Relaxed structures from a DFT study of the reaction OH* + EtSH → SEt* + H2O (surface group's replacement) on hydroxylated bixbyite Y2O3(111), with 3.1 bridging OH per nm²

They can include metastable forms and reference structures, such as a clean host or a free molecule. Learned potentials proposed many of the starting structures, and made any amorphous part.

A slab (C2H16O77SY48), relaxed in r2SCAN+rVV10 with the first 49 atoms held:
144
Lattice="14.9658 0 0 -7.4829 12.9608 0 0 0 30" pbc="T T F"
H -1.825 3.313 6.002
H 5.525 9.718 6.001
H -3.696 12.884 6
H 0.259 6.599 6.153
H -1.896 9.438 6.152
H 1.63 9.884 6.155
O -1.912 3.443 6.949
O 5.454 9.577 6.948
O -3.539 12.894 6.947
O 0.044 6.606 7.089
O -1.782 9.615 7.089
O 1.737 9.692 7.09
O 3.625 6.319 7.573
O -3.821 6.657 7.573
O 0.195 12.936 7.573
O 10.947 0.073 7.771
O 9.253 3.141 7.771
O 2.074 3.438 7.77
O 5.58 3.372 7.772
O 7.615 6.438 7.772
O 9.425 9.44 7.77
Y -1.958 5.545 8.085
Y 3.656 8.487 8.086
Y -1.699 11.879 8.085
Y 3.739 2.058 8.239
Y 7.326 2.067 8.162
Y 11.31 2.204 8.24
Y 9.509 5.306 8.162
Y 5.612 5.577 8.162
Y 7.398 8.688 8.24
Y 1.765 5.472 8.427
Y -0.001 8.637 8.361
Y -3.624 8.691 8.426
Y 1.857 11.748 8.427
Y 0.221 2.395 8.503
Y -5.519 11.567 8.505
Y 5.295 11.95 8.504
O 1.839 0.818 8.775
O 13.335 1.179 8.775
O 7.274 10.954 8.776
O 5.481 0.798 9.087
O 11.531 4.343 9.086
O -0.263 4.528 9.118
O 5.435 7.81 9.087
O 3.69 10.464 9.118
O -3.429 10.92 9.118
O -1.657 7.545 9.301
O 1.773 7.75 9.302
O -0.12 10.617 9.302
O 7.568 2.32 10.307
O 5.704 5.246 10.312
O 9.171 5.404 10.31
O 11.026 1.924 10.472
O 3.64 2.443 10.479
O 7.783 8.58 10.484
O 2.043 5.158 10.644
O -4.04 8.607 10.65
O 1.994 12.151 10.638
O 0.229 2.148 10.732
O -5.735 11.68 10.737
O 5.503 12.082 10.73
Y 2.101 0.944 11.112
Y 13.094 1.343 11.107
Y 7.248 10.665 11.102
Y 5.615 1.341 11.191
Y 10.99 4.183 11.182
Y 5.84 7.421 11.191
Y 0.002 4.324 11.324
Y -3.736 10.787 11.333
Y 3.732 10.802 11.32
Y 7.483 4.32 11.363
Y 9.129 1.216 11.479
Y 3.972 4.443 11.488
Y 1.873 7.292 11.537
Y 9.35 7.296 11.507
Y -2.112 7.69 11.547
Y 0.23 10.94 11.528
O -0.232 6.49 11.917
O 1.975 9.518 11.907
O -1.739 9.912 11.906
O 4.021 0.017 12.012
O 12.931 3.467 12.003
O 5.485 9.461 12.002
O 7.192 0.064 12.178
O 11.312 6.172 12.179
O 3.942 6.704 12.19
O 5.785 3.231 12.393
O 9.273 3.388 12.387
O 7.397 6.338 12.404
O 13.179 0.865 13.344
O 1.638 1.112 13.345
O 7.602 10.994 13.337
O 0.277 4.126 13.527
O 3.766 11.134 13.528
O 9.54 0.831 13.575
O 3.438 4.288 13.587
O 9.514 7.846 13.625
O -4.036 10.63 13.553
O 1.632 7.464 13.856
O -1.882 7.808 13.856
O 0.214 10.659 13.852
Y 2.179 9.654 14.145
Y -1.751 3.138 14.206
Y -0.217 6.244 14.151
Y 5.605 9.859 14.207
Y -1.922 10.043 14.157
Y -3.87 12.899 14.221
Y -0.006 0.011 14.287
Y 3.65 6.428 14.427
Y -3.742 6.482 14.417
Y 0.095 12.921 14.419
Y 9.354 3.035 14.537
Y 5.448 3.328 14.545
Y 9.116 9.762 14.541
Y 11.317 0.145 14.573
Y 1.953 3.085 14.572
Y 7.643 6.571 14.556
O -1.934 12.181 14.837
O 7.348 2.192 14.921
O -2.053 5.167 14.865
O 9.379 5.235 14.913
O 5.708 5.499 14.927
O 4.005 8.571 14.876
O 3.809 1.967 15.092
O 11.358 2.31 15.092
O 7.256 8.673 15.071
O -5.726 12.004 15.541
O -0.048 2.035 15.56
O 5.742 11.901 15.557
O 1.886 5.214 15.699
O 2.025 12.006 15.705
S -3.761 8.773 16.265
H -0.278 2.047 16.493
H 5.852 11.694 16.489
H -5.553 12.111 16.48
H 1.794 5.344 16.646
H 1.955 11.866 16.653
H 8.685 8.614 17.848
C -4.129 8.743 18.06
H -5.674 10.255 18.067
H -3.982 7.721 18.409
C 9.429 9.215 18.374
H -3.39 9.372 18.558
H 9.227 9.153 19.447

A slab (C2H16O77SY48), relaxed in r2SCAN+rVV10 with the first 49 atoms held:
144
Lattice="14.9658 0 0 -7.4829 12.9608 0 0 0 30" pbc="T T F"
H -1.825 3.313 6.002
H 5.525 9.718 6.001
H -3.696 12.884 6
H 0.259 6.599 6.153
H -1.896 9.438 6.152
H 1.63 9.884 6.155
O -1.912 3.443 6.949
O 5.454 9.577 6.948
O -3.539 12.894 6.947
O 0.044 6.606 7.089
O -1.782 9.615 7.089
O 1.737 9.692 7.09
O 3.625 6.319 7.573
O -3.821 6.657 7.573
O 0.195 12.936 7.573
O 10.947 0.073 7.771
O 9.253 3.141 7.771
O 2.074 3.438 7.77
O 5.58 3.372 7.772
O 7.615 6.438 7.772
O 9.425 9.44 7.77
Y -1.958 5.545 8.085
Y 3.656 8.487 8.086
Y -1.699 11.879 8.085
Y 3.739 2.058 8.239
Y 7.326 2.067 8.162
Y 11.31 2.204 8.24
Y 9.509 5.306 8.162
Y 5.612 5.577 8.162
Y 7.398 8.688 8.24
Y 1.765 5.472 8.427
Y -0.001 8.637 8.361
Y -3.624 8.691 8.426
Y 1.857 11.748 8.427
Y 0.221 2.395 8.503
Y -5.519 11.567 8.505
Y 5.295 11.95 8.504
O 1.839 0.818 8.775
O 13.335 1.179 8.775
O 7.274 10.954 8.776
O 5.481 0.798 9.087
O 11.531 4.343 9.086
O -0.263 4.528 9.118
O 5.435 7.81 9.087
O 3.69 10.464 9.118
O -3.429 10.92 9.118
O -1.657 7.545 9.301
O 1.773 7.75 9.302
O -0.12 10.617 9.302
O 7.567 2.321 10.307
O 5.705 5.247 10.312
O 9.172 5.407 10.31
O 11.026 1.925 10.473
O 3.64 2.442 10.48
O 7.783 8.581 10.485
O 2.046 5.157 10.643
O -4.04 8.607 10.65
O 1.992 12.151 10.638
O 0.228 2.146 10.733
O -5.736 11.679 10.738
O 5.501 12.083 10.731
Y 2.1 0.943 11.113
Y 13.093 1.344 11.108
Y 7.246 10.666 11.101
Y 5.614 1.34 11.192
Y 10.99 4.185 11.182
Y 5.841 7.422 11.191
Y 0.005 4.322 11.323
Y -3.737 10.785 11.335
Y 3.73 10.804 11.319
Y 7.484 4.321 11.363
Y 9.128 1.217 11.478
Y 3.974 4.442 11.487
Y 1.876 7.29 11.534
Y 9.352 7.298 11.51
Y -2.107 7.689 11.543
Y 0.229 10.94 11.528
O -0.227 6.486 11.91
O 1.973 9.516 11.906
O -1.74 9.913 11.905
O 4.02 0.014 12.016
O 12.931 3.47 12.005
O 5.481 9.463 12
O 7.192 0.064 12.178
O 11.313 6.175 12.179
O 3.944 6.703 12.19
O 5.785 3.231 12.393
O 9.273 3.39 12.386
O 7.399 6.339 12.406
O 13.177 0.87 13.346
O 1.638 1.111 13.347
O 7.596 10.999 13.337
O 0.277 4.125 13.528
O 3.758 11.135 13.528
O 9.539 0.835 13.572
O 3.438 4.287 13.586
O 9.516 7.853 13.631
O -4.039 10.623 13.558
O -1.864 7.801 13.841
O 1.634 7.461 13.854
O 0.215 10.657 13.856
Y -0.214 6.244 14.145
Y 2.175 9.648 14.141
Y -1.752 3.143 14.208
Y 5.597 9.862 14.205
Y -1.923 10.036 14.158
Y -3.871 12.896 14.225
Y -0.009 0.016 14.29
Y 3.653 6.426 14.428
Y -3.736 6.492 14.413
Y 0.094 12.922 14.42
Y 9.354 3.039 14.536
Y 5.449 3.327 14.545
Y 9.096 9.771 14.54
Y 11.313 0.15 14.573
Y 1.954 3.084 14.573
Y 7.644 6.572 14.558
O -1.934 12.177 14.838
O 7.348 2.193 14.922
O -2.05 5.173 14.878
O 9.385 5.239 14.91
O 5.711 5.498 14.926
O 4.001 8.571 14.876
O 3.811 1.966 15.092
O 11.356 2.314 15.093
O 7.246 8.674 15.06
O -5.734 12.004 15.542
O -0.051 2.04 15.561
O 5.737 11.902 15.557
O 1.897 5.21 15.703
O 2.021 12.03 15.712
S -3.775 8.808 16.246
H -0.277 2.052 16.494
H 5.845 11.697 16.489
H -5.556 12.077 16.483
H 1.803 5.34 16.65
H 1.957 11.897 16.661
H -2.798 6.551 17.939
C -3.665 8.531 18.05
H -1.614 7.852 18.056
C -2.593 7.517 18.404
H -4.643 8.194 18.394
H -3.46 9.493 18.521
H -2.54 7.375 19.487

A slab (C2H16O77SY48), relaxed in r2SCAN+rVV10 with the first 49 atoms held:
144
Lattice="14.9658 0 0 -7.4829 12.9608 0 0 0 30" pbc="T T F"
H -1.825 3.313 6.002
H 5.525 9.718 6.001
H -3.696 12.884 6
H 0.259 6.599 6.153
H -1.896 9.438 6.152
H 1.63 9.884 6.155
O -1.912 3.443 6.949
O 5.454 9.578 6.948
O -3.539 12.894 6.947
O 0.044 6.606 7.089
O -1.782 9.615 7.089
O 1.737 9.692 7.09
O 3.625 6.319 7.573
O -3.821 6.657 7.573
O 0.195 12.936 7.573
O 10.947 0.073 7.771
O 9.253 3.142 7.771
O 2.074 3.438 7.77
O 5.58 3.372 7.772
O 7.615 6.438 7.772
O 9.425 9.44 7.77
Y -1.958 5.546 8.085
Y 3.656 8.487 8.086
Y -1.699 11.879 8.085
Y 3.739 2.058 8.239
Y 7.326 2.067 8.162
Y 11.31 2.204 8.24
Y 9.509 5.306 8.162
Y 5.612 5.577 8.162
Y 7.398 8.688 8.24
Y 1.765 5.472 8.426
Y -0.001 8.637 8.362
Y -3.624 8.691 8.426
Y 1.857 11.748 8.427
Y 0.221 2.395 8.503
Y -5.519 11.567 8.505
Y 5.295 11.95 8.504
O 1.839 0.818 8.775
O 13.334 1.179 8.775
O 7.274 10.954 8.776
O 5.481 0.798 9.087
O 11.531 4.343 9.086
O -0.264 4.528 9.118
O 5.435 7.81 9.087
O 3.69 10.464 9.118
O -3.429 10.92 9.118
O -1.657 7.545 9.301
O 1.773 7.75 9.302
O -0.12 10.617 9.302
O 7.568 2.319 10.307
O 5.704 5.245 10.311
O 9.171 5.402 10.309
O 11.026 1.925 10.472
O 3.64 2.442 10.479
O 7.783 8.58 10.484
O 2.044 5.158 10.644
O -4.04 8.608 10.65
O 1.994 12.151 10.638
O 0.228 2.148 10.732
O -5.735 11.679 10.738
O 5.502 12.082 10.73
Y 2.1 0.943 11.114
Y 13.093 1.343 11.107
Y 7.247 10.666 11.101
Y 5.614 1.34 11.191
Y 10.99 4.184 11.181
Y 5.84 7.421 11.192
Y 0.002 4.322 11.324
Y -3.736 10.786 11.334
Y 3.732 10.802 11.32
Y 7.483 4.32 11.363
Y 9.128 1.218 11.478
Y 3.972 4.442 11.488
Y 1.873 7.291 11.536
Y 9.349 7.296 11.505
Y -2.111 7.691 11.545
Y 0.231 10.94 11.528
O -0.231 6.49 11.915
O 1.975 9.517 11.907
O -1.738 9.914 11.906
O 4.021 0.015 12.015
O 12.931 3.469 12.003
O 5.483 9.461 12.001
O 7.192 0.065 12.178
O 11.312 6.175 12.177
O 3.943 6.704 12.19
O 5.784 3.23 12.393
O 9.273 3.39 12.387
O 7.396 6.338 12.405
O 13.178 0.867 13.345
O 1.639 1.11 13.347
O 7.597 10.998 13.335
O 0.278 4.126 13.528
O 3.764 11.135 13.528
O 9.54 0.834 13.575
O 3.438 4.287 13.586
O 9.507 7.845 13.62
O -4.032 10.625 13.557
O 1.632 7.463 13.856
O -1.876 7.809 13.854
O 0.217 10.661 13.852
Y -0.218 6.246 14.149
Y 2.178 9.652 14.143
Y -1.752 3.14 14.208
Y 5.602 9.862 14.206
Y -1.918 10.044 14.157
Y -3.871 12.898 14.224
Y -0.007 0.013 14.289
Y 3.652 6.428 14.427
Y -3.742 6.488 14.414
Y 0.096 12.923 14.419
Y 9.355 3.038 14.538
Y 5.449 3.329 14.545
Y 9.108 9.763 14.533
Y 11.315 0.147 14.574
Y 1.954 3.086 14.574
Y 7.645 6.573 14.558
O -1.932 12.181 14.836
O 7.349 2.195 14.922
O -2.054 5.17 14.867
O 9.382 5.239 14.918
O 5.709 5.5 14.927
O 4.005 8.571 14.875
O 3.81 1.967 15.091
O 11.358 2.312 15.093
O 7.252 8.676 15.069
O -5.729 11.999 15.541
O -0.051 2.037 15.56
O 5.738 11.903 15.558
O 1.894 5.21 15.703
O 2.024 12.013 15.708
S -3.786 8.778 16.261
H -0.28 2.048 16.493
H 5.845 11.698 16.491
H -5.554 12.086 16.481
H 1.802 5.34 16.65
H 1.953 11.875 16.655
H 9.655 6.728 17.802
H 8.694 8.209 17.81
C -4.143 8.532 18.039
C 9.561 7.716 18.258
H -3.28 8.035 18.486
H -4.23 9.516 18.502
H 9.366 7.584 19.326

A slab (C2H16O77SY48), relaxed in r2SCAN+rVV10 with the first 49 atoms held:
144
Lattice="14.9658 0 0 -7.4829 12.9608 0 0 0 30" pbc="T T F"
H -1.825 3.313 6.002
H 5.525 9.718 6.001
H -3.696 12.884 6
H 0.259 6.599 6.153
H -1.896 9.438 6.152
H 1.63 9.884 6.155
O -1.912 3.443 6.949
O 5.454 9.578 6.948
O -3.539 12.894 6.947
O 0.044 6.606 7.089
O -1.782 9.615 7.089
O 1.737 9.692 7.09
O 3.625 6.319 7.573
O -3.821 6.657 7.573
O 0.195 12.936 7.573
O 10.947 0.073 7.771
O 9.253 3.142 7.771
O 2.074 3.438 7.77
O 5.58 3.372 7.772
O 7.615 6.438 7.772
O 9.425 9.44 7.77
Y -1.958 5.546 8.085
Y 3.656 8.487 8.086
Y -1.699 11.879 8.085
Y 3.739 2.058 8.239
Y 7.326 2.067 8.162
Y 11.31 2.204 8.24
Y 9.509 5.306 8.162
Y 5.612 5.577 8.162
Y 7.398 8.688 8.24
Y 1.765 5.472 8.426
Y -0.001 8.637 8.362
Y -3.624 8.691 8.426
Y 1.857 11.748 8.427
Y 0.221 2.395 8.503
Y -5.519 11.567 8.505
Y 5.295 11.95 8.504
O 1.839 0.818 8.775
O 13.334 1.179 8.775
O 7.274 10.954 8.776
O 5.481 0.798 9.087
O 11.531 4.343 9.086
O -0.264 4.528 9.118
O 5.435 7.81 9.087
O 3.69 10.464 9.118
O -3.429 10.92 9.118
O -1.657 7.545 9.301
O 1.773 7.75 9.302
O -0.12 10.617 9.302
O 7.568 2.32 10.306
O 5.704 5.246 10.311
O 9.172 5.405 10.31
O 11.025 1.924 10.472
O 3.64 2.443 10.479
O 7.783 8.58 10.484
O 2.043 5.158 10.644
O 1.993 12.15 10.638
O 0.228 2.148 10.732
O -4.04 8.606 10.651
O -5.735 11.68 10.737
O 5.502 12.082 10.73
Y 2.101 0.944 11.112
Y 13.093 1.343 11.106
Y 7.248 10.666 11.101
Y 5.614 1.341 11.191
Y 10.99 4.182 11.181
Y 5.841 7.422 11.191
Y 0.003 4.323 11.323
Y -3.736 10.788 11.333
Y 3.731 10.802 11.32
Y 7.483 4.321 11.362
Y 9.128 1.217 11.478
Y 3.972 4.443 11.487
Y 1.873 7.292 11.537
Y 9.351 7.296 11.509
Y -2.112 7.689 11.548
Y 0.229 10.939 11.528
O -0.231 6.489 11.916
O 1.974 9.518 11.907
O -1.74 9.912 11.905
O 4.021 0.017 12.013
O 12.93 3.467 12.003
O 5.484 9.461 12.001
O 7.191 0.064 12.179
O 11.312 6.171 12.181
O 3.943 6.704 12.19
O 5.785 3.231 12.393
O 9.272 3.387 12.386
O 7.398 6.339 12.404
O 13.178 0.865 13.344
O 1.638 1.111 13.345
O 7.602 10.995 13.336
O 0.277 4.125 13.527
O 3.764 11.133 13.528
O 9.539 0.831 13.575
O 3.437 4.287 13.585
O 9.517 7.846 13.629
O -4.038 10.632 13.55
O 1.632 7.463 13.856
O -1.882 7.805 13.854
O 0.213 10.658 13.853
Y -0.217 6.245 14.15
Y 2.177 9.653 14.145
Y -1.751 3.138 14.206
Y 5.603 9.859 14.207
Y -1.925 10.043 14.158
Y -3.871 12.898 14.221
Y -0.007 0.011 14.288
Y 3.651 6.428 14.426
Y -3.742 6.479 14.418
Y 0.094 12.921 14.419
Y 9.353 3.035 14.537
Y 5.449 3.328 14.544
Y 9.113 9.764 14.539
Y 11.315 0.146 14.573
Y 1.953 3.085 14.572
Y 7.643 6.571 14.555
O -1.935 12.18 14.84
O 7.347 2.192 14.923
O -2.052 5.166 14.867
O 9.379 5.235 14.912
O 5.709 5.499 14.929
O 4.004 8.57 14.876
O 3.809 1.967 15.092
O 11.357 2.31 15.092
O 7.255 8.673 15.066
O -5.729 12.002 15.544
O -0.049 2.034 15.56
O 5.74 11.9 15.557
O 1.889 5.212 15.7
O 2.023 12.008 15.706
S -3.749 8.788 16.256
H -0.28 2.047 16.493
H 5.849 11.694 16.489
H -5.555 12.11 16.482
H 1.797 5.341 16.648
H 1.954 11.87 16.654
H 8.836 8.297 17.986
H 9.128 10.033 18.032
C -4.034 8.838 18.063
C 9.474 9.07 18.416
H -3.685 7.892 18.48
H -3.406 9.63 18.472
H 9.333 9.069 19.501

A slab (C2H16O77SY48), relaxed in r2SCAN+rVV10 with the first 49 atoms held:
144
Lattice="14.9658 0 0 -7.4829 12.9608 0 0 0 30" pbc="T T F"
H -1.825 3.313 6.002
H 5.525 9.718 6.001
H -3.696 12.884 6
H 0.259 6.599 6.153
H -1.896 9.438 6.152
H 1.63 9.884 6.155
O -1.912 3.443 6.949
O 5.454 9.577 6.948
O -3.539 12.894 6.947
O 0.044 6.606 7.089
O -1.782 9.615 7.089
O 1.737 9.692 7.09
O 3.625 6.319 7.573
O -3.821 6.657 7.573
O 0.195 12.936 7.573
O 10.947 0.073 7.771
O 9.253 3.141 7.771
O 2.074 3.438 7.77
O 5.58 3.372 7.772
O 7.615 6.438 7.772
O 9.425 9.44 7.77
Y -1.958 5.545 8.085
Y 3.656 8.487 8.086
Y -1.699 11.879 8.085
Y 3.739 2.058 8.239
Y 7.326 2.067 8.162
Y 11.31 2.204 8.24
Y 9.509 5.306 8.162
Y 5.612 5.577 8.162
Y 7.398 8.688 8.24
Y 1.765 5.472 8.427
Y -0.001 8.637 8.361
Y -3.624 8.691 8.426
Y 1.857 11.748 8.427
Y 0.221 2.395 8.503
Y -5.519 11.567 8.505
Y 5.295 11.95 8.504
O 1.839 0.818 8.775
O 13.335 1.179 8.775
O 7.274 10.954 8.776
O 5.481 0.798 9.087
O 11.531 4.343 9.086
O -0.263 4.528 9.118
O 5.435 7.81 9.087
O 3.69 10.464 9.118
O -3.429 10.92 9.118
O -1.657 7.545 9.301
O 1.773 7.75 9.302
O -0.12 10.617 9.302
O 7.562 2.341 10.298
O 5.713 5.25 10.309
O 9.164 5.422 10.307
O 11.029 1.924 10.461
O 3.637 2.43 10.479
O 7.782 8.586 10.489
O 2.039 5.145 10.64
O 2.006 12.155 10.633
O 0.233 2.151 10.741
O -4.049 8.617 10.662
O -5.727 11.665 10.749
O 5.491 12.081 10.731
Y 2.1 0.939 11.122
Y 13.097 1.345 11.102
Y 7.234 10.672 11.077
Y 5.617 1.342 11.189
Y 10.986 4.164 11.164
Y 5.831 7.423 11.192
Y 0 4.341 11.35
Y 3.716 10.8 11.341
Y 7.482 4.327 11.368
Y -3.708 10.782 11.357
Y 9.124 1.227 11.457
Y 3.975 4.434 11.474
Y 1.87 7.264 11.527
Y 9.34 7.301 11.512
Y -2.114 7.698 11.536
Y 0.253 10.962 11.521
O -0.252 6.509 11.937
O 1.971 9.488 11.898
O -1.697 9.912 11.907
O 4.028 0.002 12.031
O 12.932 3.468 11.996
O 5.475 9.47 12.01
O 11.281 6.152 12.136
O 7.198 0.09 12.154
O 3.957 6.68 12.17
O 5.788 3.232 12.384
O 9.272 3.401 12.38
O 7.407 6.363 12.414
O 13.19 0.861 13.335
O 7.594 11.007 13.306
O 1.643 1.093 13.36
O 9.56 0.854 13.529
O 0.288 4.149 13.561
O 3.449 4.257 13.567
O -3.992 10.592 13.635
O 3.702 11.103 13.587
O 9.542 7.858 13.694
O 1.675 7.381 13.798
O -2.04 7.799 13.8
O 0.307 10.751 13.813
Y 2.126 9.528 14.144
Y -1.725 3.136 14.194
Y -0.254 6.323 14.235
Y 5.55 9.858 14.216
Y -1.772 10.041 14.182
Y -3.84 12.881 14.239
Y -0.016 0.031 14.291
Y 11.222 6.397 14.298
Y 7.602 0.011 14.423
Y 3.661 6.382 14.415
Y 9.033 9.83 14.431
Y 9.362 3.035 14.532
Y 5.449 3.321 14.538
Y 11.293 0.168 14.584
Y 1.963 3.09 14.585
Y 7.63 6.576 14.568
O -2.074 5.148 14.821
O -1.899 12.174 14.847
O 7.349 2.223 14.897
O 9.357 5.236 14.911
O 5.725 5.487 14.919
O 4.012 8.523 14.861
O 3.82 1.948 15.096
O 11.373 2.332 15.067
O 7.257 8.702 15.072
O -0.036 2.014 15.574
O -5.73 11.938 15.558
O 5.74 11.9 15.551
O 2.027 5.161 15.745
O 1.973 12.467 15.86
S -0.803 8.355 16.268
H -0.281 2.054 16.502
H 5.835 11.701 16.487
H -5.644 12.126 16.496
H 1.87 5.35 16.673
H 1.562 10.189 16.714
H 2.154 8.501 16.799
H 1.9 12.345 16.808
C 1.611 9.286 17.335
C 0.211 8.837 17.711
H 2.21 9.542 18.215
H -0.314 9.635 18.239
H 0.257 7.98 18.386

A slab (C2H18O78SY48), relaxed in r2SCAN+rVV10 with the first 49 atoms held:
147
Lattice="14.9658 0 0 -7.4829 12.9608 0 0 0 27.5" pbc="T T F"
H -1.825 3.313 6.002
H 5.525 9.718 6.001
H -3.696 12.884 6
H 0.259 6.599 6.153
H -1.896 9.438 6.152
H 1.63 9.884 6.155
O -1.912 3.443 6.949
O 5.454 9.577 6.948
O -3.539 12.894 6.947
O 0.044 6.606 7.089
O -1.782 9.615 7.089
O 1.737 9.692 7.09
O 3.625 6.319 7.573
O -3.821 6.657 7.573
O 0.195 12.936 7.573
O 10.947 0.073 7.771
O 9.253 3.141 7.771
O 2.074 3.438 7.77
O 5.58 3.372 7.772
O 7.615 6.438 7.772
O 9.425 9.44 7.77
Y -1.958 5.545 8.085
Y 3.656 8.487 8.086
Y -1.699 11.879 8.085
Y 3.739 2.058 8.239
Y 7.326 2.067 8.162
Y 11.31 2.204 8.24
Y 9.509 5.306 8.162
Y 5.612 5.577 8.162
Y 7.398 8.688 8.24
Y 1.765 5.472 8.426
Y -0.001 8.637 8.361
Y -3.624 8.691 8.426
Y 1.857 11.748 8.427
Y 0.221 2.395 8.503
Y -5.519 11.567 8.505
Y 5.295 11.95 8.504
O 1.839 0.818 8.775
O 13.335 1.179 8.775
O 7.274 10.954 8.776
O 5.481 0.798 9.087
O 11.531 4.343 9.086
O -0.263 4.528 9.118
O 5.435 7.81 9.087
O 3.69 10.464 9.118
O -3.429 10.92 9.118
O -1.657 7.545 9.301
O 1.773 7.75 9.302
O -0.12 10.617 9.302
O 7.569 2.313 10.308
O 5.698 5.241 10.308
O 9.166 5.39 10.304
O 11.027 1.925 10.477
O 3.64 2.441 10.479
O 7.776 8.581 10.476
O 2.042 5.155 10.645
O -4.042 8.609 10.644
O 1.993 12.151 10.642
O 0.23 2.15 10.737
O -5.733 11.681 10.738
O 5.508 12.082 10.735
Y 2.101 0.943 11.114
Y 13.095 1.345 11.113
Y 7.254 10.663 11.112
Y 5.614 1.342 11.189
Y 10.988 4.186 11.186
Y 5.834 7.421 11.188
Y 0.001 4.328 11.331
Y -3.734 10.786 11.334
Y 3.737 10.804 11.32
Y 7.479 4.316 11.359
Y 9.13 1.216 11.484
Y 3.97 4.441 11.487
Y 1.871 7.288 11.534
Y 9.34 7.292 11.478
Y -2.112 7.682 11.538
Y 0.226 10.938 11.53
O -0.23 6.491 11.918
O 1.979 9.518 11.899
O -1.741 9.906 11.913
O 4.027 0.019 12.016
O 12.928 3.472 12.013
O 5.489 9.459 12.013
O 7.186 0.064 12.186
O 11.301 6.18 12.178
O 3.943 6.701 12.189
O 5.783 3.228 12.394
O 9.27 3.389 12.392
O 7.382 6.328 12.39
O 13.184 0.868 13.352
O 1.645 1.106 13.353
O 7.618 10.981 13.351
O 0.268 4.134 13.544
O 3.772 11.134 13.532
O 9.537 0.83 13.582
O 3.434 4.283 13.586
O 9.465 7.837 13.573
O -4.03 10.648 13.553
O 1.646 7.463 13.839
O -1.894 7.795 13.828
O 0.219 10.663 13.844
Y 2.184 9.651 14.126
Y -1.76 3.165 14.219
Y -0.216 6.26 14.173
Y 5.624 9.855 14.219
Y -1.936 10.012 14.17
Y -3.86 12.895 14.222
Y -7.482 12.959 14.286
Y 3.649 6.429 14.425
Y -3.762 6.566 14.414
Y 0.089 12.914 14.417
Y 9.352 3.05 14.542
Y 5.446 3.329 14.545
Y 7.634 6.572 14.54
Y 11.321 0.151 14.57
Y 1.951 3.083 14.574
Y 9.176 9.716 14.569
O 7.346 2.192 14.928
O -2.075 5.2 14.889
O 9.373 5.256 14.923
O 5.703 5.497 14.928
O 4.005 8.575 14.893
O -1.936 12.149 14.892
O 3.81 1.964 15.102
O 11.353 2.314 15.101
O 7.275 8.672 15.098
O -0.048 2.031 15.567
O 5.744 11.902 15.565
O -5.699 11.979 15.565
O 1.911 5.21 15.705
O -3.998 8.644 15.746
O 2.025 12.004 15.726
S -0.543 8.438 16.446
H -0.284 2.04 16.498
H 5.859 11.692 16.495
H -5.578 12.182 16.496
H 1.783 5.367 16.644
H -3.885 8.698 16.697
H 1.972 11.926 16.682
H 1.482 9.422 17.113
H -1.522 8.049 17.279
H -0.307 11.171 17.512
C 0.569 9.202 17.674
C -0.015 10.46 18.287
H 0.831 8.452 18.42
H -0.902 10.23 18.88
H 0.715 10.934 18.947
